Relaxed crystal structures

Ca2HfRh4Al (I4/mmm), relaxed in r2SCAN:
{"group": "I4/mmm", "cell": {"a": 4.478, "c": 13.802}, "sites": [["Ca", "4e", 0, 0, 0.2533], ["Hf", "2a", 0, 0, 0], ["Rh", "8g", 0, 0.5, 0.1068], ["Al", "2b", 0, 0, 0.5]]}

La2ScRh4Al (I4/mmm), relaxed in r2SCAN:
{"group": "I4/mmm", "cell": {"a": 4.538, "c": 14.339}, "sites": [["La", "4e", 0, 0, 0.2627], ["Sc", "2a", 0, 0, 0], ["Rh", "8g", 0, 0.5, 0.1024], ["Al", "2b", 0, 0, 0.5]]}
